Relaxed structures from a DFT study of iPrOH adsorbed on bare Ti(0001)

They can include metastable forms and reference structures, such as a clean host or a free molecule. Learned potentials proposed many of the starting structures, and made any amorphous part.

A slab (C3H8OTi64, net moment 1.4 μB), relaxed in r2SCAN+rVV10 with the first 32 atoms held:
76
Lattice="11.7103 0 0 -5.8552 10.1414 0 0 0 28" pbc="T T F"
Ti 0 1.69 5
Ti 2.928 1.69 5
Ti 5.855 1.69 5
Ti 8.783 1.69 5
Ti -1.464 4.226 5
Ti 1.464 4.226 5
Ti 4.391 4.226 5
Ti 7.319 4.226 5
Ti -2.928 6.761 5
Ti 0 6.761 5
Ti 2.928 6.761 5
Ti 5.855 6.761 5
Ti -4.391 9.296 5
Ti -1.464 9.296 5
Ti 1.464 9.296 5
Ti 4.391 9.296 5
Ti 1.464 0.845 7.313
Ti 4.391 0.845 7.313
Ti 7.319 0.845 7.313
Ti 10.246 0.845 7.313
Ti 0 3.381 7.313
Ti 2.928 3.381 7.313
Ti 5.855 3.381 7.313
Ti 8.783 3.381 7.313
Ti -1.464 5.916 7.313
Ti 1.464 5.916 7.313
Ti 4.391 5.916 7.313
Ti 7.319 5.916 7.313
Ti -2.928 8.451 7.313
Ti 0 8.451 7.313
Ti 2.928 8.451 7.313
Ti 5.855 8.451 7.313
Ti 5.934 1.732 9.726
Ti 5.837 6.694 9.729
Ti 4.326 9.303 9.729
Ti 0.032 1.643 9.782
Ti 2.877 1.691 9.764
Ti 8.82 1.706 9.775
Ti -1.458 4.227 9.767
Ti 1.481 4.244 9.775
Ti 4.385 4.165 9.775
Ti 7.353 4.251 9.776
Ti -2.953 6.81 9.784
Ti 0.027 6.762 9.775
Ti 2.93 6.762 9.783
Ti -1.486 9.248 9.764
Ti -4.371 9.308 9.822
Ti 1.415 9.319 9.777
Ti 4.492 0.903 11.812
Ti 5.764 8.395 11.844
Ti 0.004 3.361 11.949
Ti -1.477 5.932 11.95
Ti 10.283 0.822 11.958
Ti 7.364 0.858 11.973
Ti 2.916 3.362 11.984
Ti 5.889 3.414 11.971
Ti 8.795 3.389 11.986
Ti 1.453 5.908 11.995
Ti 4.368 5.873 11.964
Ti 7.318 5.958 11.962
Ti -0.021 8.45 11.985
Ti 2.879 8.45 11.968
Ti 1.495 0.836 12.087
Ti -2.921 8.488 12.088
O -3.624 9.746 13.876
H 3.03 0.067 14.194
H 6.435 8.791 14.575
C -4.423 9.29 15.052
H 0.412 1.04 15.18
H -3.283 7.472 15.206
C 0.979 0.363 15.823
C -3.597 8.306 15.838
H 1.834 0.903 16.239
H -2.708 8.787 16.256
H 0.338 0.053 16.649
H -4.188 7.909 16.665

A slab (C3H8OTi64, net moment 0.9 μB), relaxed in r2SCAN+rVV10 with the first 32 atoms held:
76
Lattice="11.7103 0 0 -5.8552 10.1414 0 0 0 28" pbc="T T F"
Ti 0 1.69 5
Ti 2.928 1.69 5
Ti 5.855 1.69 5
Ti 8.783 1.69 5
Ti -1.464 4.226 5
Ti 1.464 4.226 5
Ti 4.391 4.226 5
Ti 7.319 4.226 5
Ti -2.928 6.761 5
Ti 0 6.761 5
Ti 2.928 6.761 5
Ti 5.855 6.761 5
Ti -4.391 9.296 5
Ti -1.464 9.296 5
Ti 1.464 9.296 5
Ti 4.391 9.296 5
Ti 1.464 0.845 7.313
Ti 4.391 0.845 7.313
Ti 7.319 0.845 7.313
Ti 10.246 0.845 7.313
Ti 0 3.381 7.313
Ti 2.928 3.381 7.313
Ti 5.855 3.381 7.313
Ti 8.783 3.381 7.313
Ti -1.464 5.916 7.313
Ti 1.464 5.916 7.313
Ti 4.391 5.916 7.313
Ti 7.319 5.916 7.313
Ti -2.928 8.451 7.313
Ti 0 8.451 7.313
Ti 2.928 8.451 7.313
Ti 5.855 8.451 7.313
Ti 1.473 4.272 9.739
Ti -1.419 9.273 9.739
Ti 4.355 9.271 9.742
Ti 0.064 1.646 9.795
Ti 2.865 1.65 9.797
Ti 5.852 1.713 9.761
Ti 8.797 1.712 9.763
Ti -1.479 4.21 9.761
Ti 4.412 4.202 9.762
Ti 7.32 4.222 9.795
Ti -2.946 6.752 9.763
Ti 0.007 6.757 9.78
Ti 2.924 6.762 9.779
Ti 5.884 6.754 9.762
Ti 1.469 9.291 9.778
Ti -4.389 9.366 9.789
Ti 4.392 0.834 11.915
Ti 10.249 0.833 11.922
Ti 0.014 3.377 11.909
Ti 2.917 3.377 11.917
Ti -2.924 8.465 11.911
Ti 5.854 8.462 11.914
Ti 7.321 0.85 11.951
Ti 5.855 3.379 11.997
Ti 8.786 3.38 11.995
Ti -1.466 5.915 11.956
Ti 1.465 5.922 11.994
Ti 4.395 5.913 11.951
Ti 7.321 5.914 11.995
Ti 0.006 8.444 11.989
Ti 2.923 8.444 11.991
Ti 1.464 0.839 12.245
O 1.475 0.886 14.377
H 1.34 1.75 14.787
H -4.043 9.09 14.801
C -4.188 9.997 15.399
H 3.776 0.256 15.527
H 5.403 9.675 15.582
C 2.914 0.17 16.19
C -5.449 9.881 16.224
H 2.798 1.107 16.742
H 0.219 0.662 16.779
H 6.36 9.067 16.944
H -2.746 9.516 16.911

A slab (C3H8OTi64, net moment 0.9 μB), relaxed in r2SCAN+rVV10 with the first 32 atoms held:
76
Lattice="11.7103 0 0 -5.8552 10.1414 0 0 0 28" pbc="T T F"
Ti 0 1.69 5
Ti 2.928 1.69 5
Ti 5.855 1.69 5
Ti 8.783 1.69 5
Ti -1.464 4.226 5
Ti 1.464 4.226 5
Ti 4.391 4.226 5
Ti 7.319 4.226 5
Ti -2.928 6.761 5
Ti 0 6.761 5
Ti 2.928 6.761 5
Ti 5.855 6.761 5
Ti -4.391 9.296 5
Ti -1.464 9.296 5
Ti 1.464 9.296 5
Ti 4.391 9.296 5
Ti 1.464 0.845 7.313
Ti 4.391 0.845 7.313
Ti 7.319 0.845 7.313
Ti 10.246 0.845 7.313
Ti 0 3.381 7.313
Ti 2.928 3.381 7.313
Ti 5.855 3.381 7.313
Ti 8.783 3.381 7.313
Ti -1.464 5.916 7.313
Ti 1.464 5.916 7.313
Ti 4.391 5.916 7.313
Ti 7.319 5.916 7.313
Ti -2.928 8.451 7.313
Ti 0 8.451 7.313
Ti 2.928 8.451 7.313
Ti 5.855 8.451 7.313
Ti 1.472 4.273 9.739
Ti -1.42 9.274 9.741
Ti 4.356 9.271 9.742
Ti 0.065 1.647 9.796
Ti 2.866 1.649 9.797
Ti 5.85 1.714 9.762
Ti 8.796 1.713 9.763
Ti -1.48 4.21 9.761
Ti 4.413 4.204 9.762
Ti 7.319 4.222 9.795
Ti -2.946 6.752 9.763
Ti 0.007 6.758 9.78
Ti 2.924 6.763 9.779
Ti 5.884 6.756 9.763
Ti 1.469 9.291 9.778
Ti -4.389 9.366 9.789
Ti 4.391 0.834 11.918
Ti 10.249 0.834 11.92
Ti 0.014 3.379 11.909
Ti 2.917 3.377 11.914
Ti -2.924 8.464 11.912
Ti 5.855 8.464 11.915
Ti 7.32 0.851 11.951
Ti 5.855 3.38 11.998
Ti 8.786 3.381 11.995
Ti -1.466 5.915 11.956
Ti 1.465 5.922 11.995
Ti 4.395 5.914 11.951
Ti 7.321 5.914 11.995
Ti 0.007 8.445 11.989
Ti 2.924 8.444 11.991
Ti 1.463 0.84 12.244
O 1.467 0.907 14.376
H 1.417 1.785 14.775
H -4.272 9.091 14.824
C -4.324 10.015 15.411
H 3.67 0.043 15.561
H 5.243 9.932 15.571
C 2.796 0.058 16.215
C -5.599 10.049 16.221
H 0.166 0.853 16.764
H 2.778 1.008 16.756
H -2.96 9.396 16.947
H 6.112 9.24 16.952

A slab (C3H8OTi64, net moment 3.2 μB), relaxed in r2SCAN+rVV10 with the first 32 atoms held:
76
Lattice="11.7103 0 0 -5.8552 10.1414 0 0 0 28" pbc="T T F"
Ti 0 1.69 5
Ti 2.928 1.69 5
Ti 5.855 1.69 5
Ti 8.783 1.69 5
Ti -1.464 4.226 5
Ti 1.464 4.226 5
Ti 4.391 4.226 5
Ti 7.319 4.226 5
Ti -2.928 6.761 5
Ti 0 6.761 5
Ti 2.928 6.761 5
Ti 5.855 6.761 5
Ti -4.391 9.296 5
Ti -1.464 9.296 5
Ti 1.464 9.296 5
Ti 4.391 9.296 5
Ti 1.464 0.845 7.313
Ti 4.391 0.845 7.313
Ti 7.319 0.845 7.313
Ti 10.246 0.845 7.313
Ti 0 3.381 7.313
Ti 2.928 3.381 7.313
Ti 5.855 3.381 7.313
Ti 8.783 3.381 7.313
Ti -1.464 5.916 7.313
Ti 1.464 5.916 7.313
Ti 4.391 5.916 7.313
Ti 7.319 5.916 7.313
Ti -2.928 8.451 7.313
Ti 0 8.451 7.313
Ti 2.928 8.451 7.313
Ti 5.855 8.451 7.313
Ti 5.884 1.682 9.748
Ti 8.762 1.674 9.742
Ti -0.01 6.788 9.728
Ti 2.948 6.781 9.729
Ti -4.391 9.305 9.738
Ti -1.469 9.27 9.744
Ti 4.412 9.273 9.747
Ti 0.007 1.732 9.821
Ti 2.931 1.717 9.814
Ti -1.4 4.202 9.798
Ti 1.463 4.214 9.757
Ti 4.345 4.208 9.795
Ti 7.319 4.228 9.791
Ti -2.954 6.728 9.77
Ti 5.888 6.737 9.776
Ti 1.465 9.303 9.791
Ti 4.436 0.807 11.906
Ti 10.207 0.812 11.904
Ti 8.835 3.364 11.942
Ti -1.459 5.94 11.942
Ti 4.392 5.943 11.948
Ti 1.466 5.956 11.899
Ti -2.933 8.437 11.933
Ti 1.464 0.787 11.987
Ti 7.322 0.866 11.99
Ti 5.803 3.364 11.958
Ti 7.32 5.896 12.016
Ti 5.863 8.441 11.952
Ti 0.005 8.456 11.968
Ti 2.928 8.458 11.963
Ti 0.087 3.413 12.126
Ti 2.846 3.408 12.096
H 1.463 4.537 13.067
O 1.488 2.285 13.306
C 1.588 2.412 14.757
H 3.239 1.025 14.897
H 2.22 3.294 14.933
H -0.245 3.56 14.88
H 1.642 0.291 15.14
H -0.447 1.808 15.115
C 2.249 1.18 15.333
C 0.205 2.662 15.317
H 2.365 1.293 16.413
H 0.257 2.813 16.397

A slab (C3H8OTi64, net moment 3.2 μB), relaxed in r2SCAN+rVV10 with the first 32 atoms held:
76
Lattice="11.7103 0 0 -5.8552 10.1414 0 0 0 28" pbc="T T F"
Ti 0 1.69 5
Ti 2.928 1.69 5
Ti 5.855 1.69 5
Ti 8.783 1.69 5
Ti -1.464 4.226 5
Ti 1.464 4.226 5
Ti 4.391 4.226 5
Ti 7.319 4.226 5
Ti -2.928 6.761 5
Ti 0 6.761 5
Ti 2.928 6.761 5
Ti 5.855 6.761 5
Ti -4.391 9.296 5
Ti -1.464 9.296 5
Ti 1.464 9.296 5
Ti 4.391 9.296 5
Ti 1.464 0.845 7.313
Ti 4.391 0.845 7.313
Ti 7.319 0.845 7.313
Ti 10.246 0.845 7.313
Ti 0 3.381 7.313
Ti 2.928 3.381 7.313
Ti 5.855 3.381 7.313
Ti 8.783 3.381 7.313
Ti -1.464 5.916 7.313
Ti 1.464 5.916 7.313
Ti 4.391 5.916 7.313
Ti 7.319 5.916 7.313
Ti -2.928 8.451 7.313
Ti 0 8.451 7.313
Ti 2.928 8.451 7.313
Ti 5.855 8.451 7.313
Ti 5.875 1.714 9.748
Ti 8.758 1.686 9.728
Ti 4.388 4.213 9.739
Ti -0.002 6.784 9.748
Ti 2.953 6.759 9.744
Ti -1.437 9.277 9.741
Ti 4.38 9.264 9.727
Ti 0.014 1.688 9.757
Ti 2.89 1.673 9.821
Ti -1.425 4.186 9.795
Ti 1.439 4.212 9.814
Ti 7.324 4.261 9.775
Ti -2.927 6.754 9.791
Ti 5.901 6.752 9.771
Ti 1.459 9.291 9.791
Ti -4.398 9.359 9.798
Ti 4.441 0.825 11.901
Ti 10.214 0.82 11.898
Ti 8.757 3.36 11.945
Ti 4.408 5.917 11.934
Ti 1.476 5.971 11.909
Ti 5.838 8.441 11.943
Ti -2.937 8.499 11.944
Ti 7.316 0.838 11.966
Ti 2.977 3.411 11.988
Ti 5.86 3.39 11.95
Ti -1.421 5.874 11.956
Ti 7.338 5.922 12.016
Ti -0.018 8.439 11.99
Ti 2.923 8.447 11.965
Ti 1.395 0.901 12.128
Ti 0.018 3.292 12.095
H -0.273 1.536 13.065
O 1.67 2.675 13.306
C 1.505 2.701 14.757
H 1.359 0.542 14.875
H 0.429 2.839 14.929
H 1.947 4.811 14.902
H 2.998 1.192 15.117
H 3.347 3.749 15.148
C 1.937 1.363 15.316
C 2.276 3.864 15.338
H 1.776 1.335 16.395
H 2.118 3.91 16.417

A slab (C3H8OTi64, net moment 11.4 μB), relaxed in rev-vdW-DF2 with the first 32 atoms held:
76
Lattice="11.6682 0 0 -5.8341 10.1049 0 0 0 27.8992" pbc="T T F"
Ti 0 1.684 4.982
Ti 2.917 1.684 4.982
Ti 5.834 1.684 4.982
Ti 8.751 1.684 4.982
Ti -1.459 4.211 4.982
Ti 1.459 4.211 4.982
Ti 4.375 4.211 4.982
Ti 7.293 4.211 4.982
Ti -2.917 6.737 4.982
Ti 0 6.737 4.982
Ti 2.917 6.737 4.982
Ti 5.834 6.737 4.982
Ti -4.375 9.262 4.982
Ti -1.459 9.262 4.982
Ti 1.459 9.262 4.982
Ti 4.375 9.262 4.982
Ti 1.459 0.842 7.287
Ti 4.375 0.842 7.287
Ti 7.293 0.842 7.287
Ti 10.209 0.842 7.287
Ti 0 3.369 7.287
Ti 2.918 3.369 7.287
Ti 5.834 3.369 7.287
Ti 8.751 3.369 7.287
Ti -1.459 5.895 7.287
Ti 1.459 5.895 7.287
Ti 4.375 5.895 7.287
Ti 7.293 5.895 7.287
Ti -2.917 8.421 7.287
Ti 0 8.421 7.287
Ti 2.918 8.421 7.287
Ti 5.834 8.421 7.287
Ti 5.904 1.732 9.613
Ti 5.814 6.654 9.633
Ti 4.282 9.299 9.633
Ti 0.016 1.623 9.669
Ti 2.817 1.699 9.67
Ti 8.776 1.709 9.68
Ti 4.35 4.143 9.709
Ti -1.475 4.208 9.701
Ti 7.319 4.237 9.675
Ti 1.475 4.258 9.669
Ti 0.037 6.741 9.672
Ti -2.969 6.796 9.668
Ti 2.923 6.754 9.687
Ti -1.511 9.186 9.671
Ti 1.378 9.29 9.706
Ti -4.34 9.294 9.755
Ti 4.45 0.885 11.648
Ti 5.721 8.357 11.707
Ti 10.253 0.832 11.826
Ti 7.311 0.871 11.848
Ti 0.043 3.325 11.805
Ti 5.876 3.363 11.841
Ti -1.475 5.944 11.805
Ti 4.363 5.87 11.836
Ti 7.31 5.929 11.825
Ti 2.885 8.424 11.839
Ti 2.874 3.318 11.876
Ti 8.744 3.364 11.875
Ti 1.465 5.894 11.85
Ti -0.065 8.408 11.872
Ti 1.449 0.842 12.005
Ti -2.927 8.398 12.004
O -3.631 9.685 13.761
H 3.02 0.047 14.071
H 6.374 8.739 14.483
C -4.427 9.231 14.96
H 0.398 1.036 15.102
H -3.303 7.386 15.097
C 0.974 0.347 15.739
C -3.599 8.232 15.736
H -2.692 8.701 16.148
H 1.842 0.885 16.152
H 0.334 0.036 16.578
H -4.193 7.84 16.576

A slab (C3H8OTi64, net moment 4 μB), relaxed in vdW-DF2 with the first 32 atoms held:
76
Lattice="11.8977 0 0 -5.9488 10.3037 0 0 0 28.448" pbc="T T F"
Ti 0 1.717 5.08
Ti 2.975 1.717 5.08
Ti 5.949 1.717 5.08
Ti 8.924 1.717 5.08
Ti -1.487 4.294 5.08
Ti 1.487 4.294 5.08
Ti 4.461 4.294 5.08
Ti 7.436 4.294 5.08
Ti -2.975 6.869 5.08
Ti 0 6.869 5.08
Ti 2.975 6.869 5.08
Ti 5.949 6.869 5.08
Ti -4.461 9.445 5.08
Ti -1.487 9.445 5.08
Ti 1.487 9.445 5.08
Ti 4.461 9.445 5.08
Ti 1.487 0.859 7.43
Ti 4.461 0.859 7.43
Ti 7.436 0.859 7.43
Ti 10.41 0.859 7.43
Ti 0 3.435 7.43
Ti 2.975 3.435 7.43
Ti 5.949 3.435 7.43
Ti 8.924 3.435 7.43
Ti -1.487 6.011 7.43
Ti 1.487 6.011 7.43
Ti 4.461 6.011 7.43
Ti 7.436 6.011 7.43
Ti -2.975 8.586 7.43
Ti 0 8.586 7.43
Ti 2.975 8.586 7.43
Ti 5.949 8.586 7.43
Ti 6.014 1.762 9.799
Ti 5.928 6.793 9.824
Ti 4.376 9.475 9.824
Ti 0.016 1.666 9.855
Ti 2.884 1.72 9.87
Ti 8.946 1.738 9.867
Ti 4.439 4.232 9.895
Ti -1.5 4.292 9.89
Ti 1.498 4.331 9.858
Ti 7.459 4.316 9.862
Ti -3.017 6.922 9.854
Ti 0.029 6.871 9.861
Ti 2.975 6.881 9.873
Ti -1.541 9.378 9.87
Ti 1.415 9.468 9.893
Ti -4.435 9.469 9.957
Ti 4.553 0.908 11.899
Ti 0.039 3.391 12.044
Ti -1.506 6.057 12.045
Ti 5.825 8.515 11.958
Ti 10.453 0.848 12.053
Ti 7.451 0.889 12.075
Ti 2.933 3.391 12.104
Ti 5.989 3.425 12.069
Ti 8.915 3.429 12.099
Ti 1.491 6.007 12.077
Ti 4.445 5.987 12.068
Ti 7.453 6.044 12.052
Ti -0.059 8.57 12.101
Ti 2.944 8.584 12.07
Ti 1.457 0.873 12.23
Ti -2.979 8.543 12.229
O -3.671 9.894 14.059
H 3.092 0.057 14.355
H 6.583 8.95 14.871
C -4.45 9.446 15.317
H 0.485 1.054 15.473
H -3.31 7.605 15.469
C 1.08 0.383 16.095
C -3.589 8.457 16.093
H 1.952 0.927 16.47
H -2.679 8.935 16.467
H 0.474 0.079 16.953
H -4.155 8.085 16.95

A slab (C3H8OTi64, net moment 11.3 μB), relaxed in rev-vdW-DF2 with the first 32 atoms held:
76
Lattice="11.6682 0 0 -5.8341 10.1049 0 0 0 27.8992" pbc="T T F"
Ti 0 1.684 4.982
Ti 2.917 1.684 4.982
Ti 5.834 1.684 4.982
Ti 8.751 1.684 4.982
Ti -1.459 4.211 4.982
Ti 1.459 4.211 4.982
Ti 4.375 4.211 4.982
Ti 7.293 4.211 4.982
Ti -2.917 6.737 4.982
Ti 0 6.737 4.982
Ti 2.917 6.737 4.982
Ti 5.834 6.737 4.982
Ti -4.375 9.262 4.982
Ti -1.459 9.262 4.982
Ti 1.459 9.262 4.982
Ti 4.375 9.262 4.982
Ti 1.459 0.842 7.287
Ti 4.375 0.842 7.287
Ti 7.293 0.842 7.287
Ti 10.209 0.842 7.287
Ti 0 3.369 7.287
Ti 2.918 3.369 7.287
Ti 5.834 3.369 7.287
Ti 8.751 3.369 7.287
Ti -1.459 5.895 7.287
Ti 1.459 5.895 7.287
Ti 4.375 5.895 7.287
Ti 7.293 5.895 7.287
Ti -2.917 8.421 7.287
Ti 0 8.421 7.287
Ti 2.918 8.421 7.287
Ti 5.834 8.421 7.287
Ti 4.359 4.205 9.63
Ti 4.331 9.2 9.633
Ti -1.433 9.254 9.649
Ti 0.012 1.696 9.683
Ti 5.832 1.723 9.662
Ti 8.689 1.711 9.655
Ti -1.437 4.176 9.701
Ti 1.412 4.202 9.725
Ti 7.284 4.277 9.657
Ti -2.945 6.723 9.682
Ti 2.923 6.74 9.661
Ti 5.892 6.732 9.66
Ti -0.019 6.776 9.661
Ti -4.426 9.34 9.715
Ti 1.45 9.274 9.709
Ti 2.86 1.652 9.751
Ti 10.18 0.794 11.749
Ti 4.427 0.809 11.794
Ti 5.853 3.399 11.814
Ti 8.707 3.377 11.822
Ti -1.428 5.87 11.818
Ti 1.453 5.945 11.792
Ti 4.409 5.897 11.79
Ti 5.787 8.402 11.821
Ti -2.92 8.467 11.783
Ti 7.268 0.834 11.864
Ti 2.986 3.409 11.859
Ti 7.314 5.908 11.892
Ti -0.014 8.416 11.882
Ti 2.889 8.403 11.867
Ti 1.377 0.874 12.035
Ti -0.011 3.291 11.969
H -0.301 1.543 12.943
O 1.674 2.678 13.175
C 1.476 2.705 14.635
H 1.194 0.545 14.714
H 0.395 2.909 14.779
H 2.043 4.795 14.809
H 2.876 1.1 15.016
H 3.376 3.638 15.093
C 1.812 1.332 15.185
C 2.3 3.818 15.249
H 1.613 1.295 16.267
H 2.106 3.867 16.331

A slab (C3H8OTi64, net moment 3.8 μB), relaxed in vdW-DF2 with the first 32 atoms held:
76
Lattice="11.8977 0 0 -5.9488 10.3037 0 0 0 28.448" pbc="T T F"
Ti 0 1.717 5.08
Ti 2.975 1.717 5.08
Ti 5.949 1.717 5.08
Ti 8.924 1.717 5.08
Ti -1.487 4.294 5.08
Ti 1.487 4.294 5.08
Ti 4.461 4.294 5.08
Ti 7.436 4.294 5.08
Ti -2.975 6.869 5.08
Ti 0 6.869 5.08
Ti 2.975 6.869 5.08
Ti 5.949 6.869 5.08
Ti -4.461 9.445 5.08
Ti -1.487 9.445 5.08
Ti 1.487 9.445 5.08
Ti 4.461 9.445 5.08
Ti 1.487 0.859 7.43
Ti 4.461 0.859 7.43
Ti 7.436 0.859 7.43
Ti 10.41 0.859 7.43
Ti 0 3.435 7.43
Ti 2.975 3.435 7.43
Ti 5.949 3.435 7.43
Ti 8.924 3.435 7.43
Ti -1.487 6.011 7.43
Ti 1.487 6.011 7.43
Ti 4.461 6.011 7.43
Ti 7.436 6.011 7.43
Ti -2.975 8.586 7.43
Ti 0 8.586 7.43
Ti 2.975 8.586 7.43
Ti 5.949 8.586 7.43
Ti 8.872 1.735 9.844
Ti 4.444 4.282 9.821
Ti 7.429 4.351 9.843
Ti -0.02 6.899 9.845
Ti 6.001 6.861 9.843
Ti -1.469 9.435 9.839
Ti 4.428 9.39 9.829
Ti 0.004 1.723 9.874
Ti 2.922 1.696 9.94
Ti 5.955 1.746 9.852
Ti -1.457 4.266 9.888
Ti 1.454 4.27 9.93
Ti -2.992 6.857 9.878
Ti 2.983 6.874 9.85
Ti -4.496 9.515 9.899
Ti 1.485 9.454 9.892
Ti 4.517 0.825 12.027
Ti 10.374 0.811 12.004
Ti 8.885 3.442 12.043
Ti 5.965 3.462 12.044
Ti 4.496 6.003 12.02
Ti 1.479 6.063 12.023
Ti -2.979 8.635 12.028
Ti 5.919 8.558 12.046
Ti 7.42 0.846 12.094
Ti 3.06 3.472 12.117
Ti -1.449 5.977 12.057
Ti 7.455 6.02 12.111
Ti -0.01 8.578 12.097
Ti 2.951 8.57 12.095
Ti -0.018 3.353 12.212
Ti 1.412 0.887 12.25
H -0.283 1.539 13.183
O 1.721 2.746 13.469
C 1.539 2.769 14.96
H 1.615 0.594 15.123
H 0.454 2.798 15.113
H 1.763 4.931 15.104
H 3.178 1.405 15.372
H 3.261 4.024 15.394
C 2.102 1.476 15.552
C 2.179 4.026 15.551
H 1.927 1.456 16.631
H 1.984 4.058 16.626
